Relaxed crystal structures

Ba4Au3Ga (Pmm2), relaxed in r2SCAN:
{"group": "Pmm2", "cell": {"a": 4.603, "b": 4.892, "c": 12.148}, "sites": [["Ba", "1a", 0, 0, 0], ["Ba", "1b", 0, 0.5, 0.2844], ["Ba", "1c", 0.5, 0, 0.5059], ["Ba", "1d", 0.5, 0.5, 0.7765], ["Au", "1a", 0, 0, 0.7148], ["Au", "1b", 0, 0.5, 0.5659], ["Au", "1c", 0.5, 0, 0.1977], ["Ga", "1d", 0.5, 0.5, 0.0839]]}

Ba2GaSn3 (Cm), relaxed in r2SCAN:
{"group": "Cm", "cell": {"a": 13.53, "b": 4.649, "c": 8.065, "beta": 126.5}, "sites": [["Ba", "2a", 0, 0, 0], ["Ba", "2a", 0.4919, 0, 0.4991], ["Ga", "2a", 0.192, 0, 0.8651], ["Sn", "2a", 0.2842, 0, 0.6391], ["Sn", "2a", 0.7014, 0, 0.3718], ["Sn", "2a", 0.776, 0, 0.0972]]}

BaCuGa (P63/mmc), relaxed in r2SCAN:
{"group": "P6_3/mmc", "cell": {"a": 4.281, "c": 10.101}, "sites": [["Ba", "2a", 0, 0, 0], ["Cu", "2c", "1/3", "2/3", 0.25], ["Ga", "2d", "1/3", "2/3", 0.75]]}

Ba2GaGe (Amm2), relaxed in r2SCAN:
{"group": "Amm2", "cell": {"a": 4.371, "b": 5.004, "c": 12.547}, "sites": [["Ba", "2a", 0, 0, 0], ["Ba", "2b", 0.5, 0, 0.277], ["Ga", "2a", 0, 0, 0.6984], ["Ge", "2b", 0.5, 0, 0.5768]]}

Ba2GaSn3 (P3m1), relaxed in r2SCAN:
{"group": "P3m1", "cell": {"a": 4.637, "c": 10.962}, "sites": [["Ba", "1a", 0, 0, 0], ["Ba", "1a", 0, 0, 0.5235], ["Sn", "1b", "1/3", "2/3", 0.2067], ["Sn", "1c", "2/3", "1/3", 0.3123], ["Ga", "1b", "1/3", "2/3", 0.7222], ["Sn", "1c", "2/3", "1/3", 0.7806]]}
